Relaxed surfaces of Y2Zn3Ge (Pmc21)

Miller indices refer to the conventional cell with roughly a = 4.3 Å, b = 7.5 Å, c = 7.3 Å. A slab's termination, or an adsorbate's site, needn't be the most stable one. Unless it was free, the lattice is the bulk crystal's, which may come from another functional.

A (011) slab with N added as an adsorbate (Ge8NY16Zn24), relaxed in r2SCAN with the first 26 atoms held:
49
Lattice="8.6867 0 0 0 10.4702 0 0 0 24.1547" pbc="T T F"
Ge 2.172 4.53 6.672
Ge 6.515 4.53 6.672
Zn 0 9.645 6.76
Zn 4.343 9.645 6.76
Y 0 2.524 6.874
Y 4.343 2.524 6.874
Y 2.172 7.694 6.958
Y 6.515 7.694 6.958
Ge 2.172 0.399 7.305
Ge 6.515 0.399 7.305
Zn 0 5.453 7.571
Zn 4.343 5.453 7.571
Zn 0 7.592 8.942
Zn 4.343 7.592 8.942
Zn 2.172 2.147 9.211
Zn 6.515 2.147 9.211
Y 0 0.03 9.586
Y 4.343 0.03 9.586
Y 2.172 5.262 9.613
Y 6.515 5.262 9.613
Zn 0 3.25 9.803
Zn 4.343 3.25 9.803
Zn 2.172 8.225 10.023
Zn 6.515 8.225 10.023
Ge 2.172 10.203 11.632
Ge 6.515 10.203 11.632
Zn 0.004 4.638 11.951
Zn 4.339 4.638 11.95
Y 6.515 2.628 12.096
Y 4.388 7.875 12.087
Y 8.642 7.875 12.087
Y 2.172 2.629 12.152
Ge 2.172 5.944 12.433
Ge 6.515 5.82 12.611
Zn 4.352 0.336 12.86
Zn 8.678 0.336 12.86
Zn 4.367 2.494 14.205
Zn 8.664 2.494 14.205
Zn 2.172 7.788 14.277
Zn 6.515 7.632 14.477
Y 2.172 0.268 14.783
Y 6.515 0.291 14.811
Zn 6.516 3.536 14.948
Zn 4.362 8.746 14.852
Zn 8.669 8.745 14.852
Y 0.249 5.495 14.96
Y 4.096 5.494 14.96
Zn 2.172 3.244 15.15
N 2.173 5.082 15.715

A (011) slab with N added as an adsorbate (Ge8NY16Zn24), relaxed in r2SCAN with the first 28 atoms held:
49
Lattice="8.6867 0 0 0 10.4702 0 0 0 24.1547" pbc="T T F"
Zn 2.172 3.504 6.604
Zn 6.515 3.504 6.604
Zn 0 8.721 6.726
Zn 4.343 8.721 6.726
Y 2.172 0.288 6.807
Y 6.515 0.288 6.807
Y 0 5.519 6.855
Y 4.343 5.519 6.855
Zn 2.172 7.669 7.205
Zn 6.515 7.669 7.205
Zn 0 2.522 7.407
Zn 4.343 2.522 7.407
Zn 0 0.336 8.742
Zn 4.343 0.336 8.742
Ge 2.172 5.894 9.13
Ge 6.515 5.894 9.13
Y 2.172 2.665 9.498
Y 6.515 2.665 9.498
Y 0 7.927 9.503
Y 4.343 7.927 9.503
Zn 0 4.591 9.687
Zn 4.343 4.591 9.687
Ge 2.172 10.203 10.023
Ge 6.515 10.203 10.023
Zn 2.172 8.225 11.632
Zn 6.515 8.225 11.632
Zn 0 3.25 11.851
Zn 4.343 3.25 11.851
Y 0 0.173 12.039
Y 4.343 0.207 11.972
Y 2.212 5.342 12.006
Y 6.474 5.342 12.006
Zn 0 7.319 12.405
Zn 2.169 2.393 12.726
Zn 6.518 2.393 12.726
Zn 4.343 7.561 12.732
Zn 0 5.321 13.943
Zn 4.343 5.45 14.119
Ge 2.21 0.396 14.334
Ge 6.477 0.396 14.334
Zn 4.343 9.517 14.715
Y 1.905 7.652 14.797
Y 6.782 7.652 14.797
Y 0 2.535 14.868
Y 4.343 2.475 14.865
Ge 2.181 4.439 14.92
Ge 6.506 4.439 14.92
Zn 0 9.98 15.104
N 0 8.145 15.554
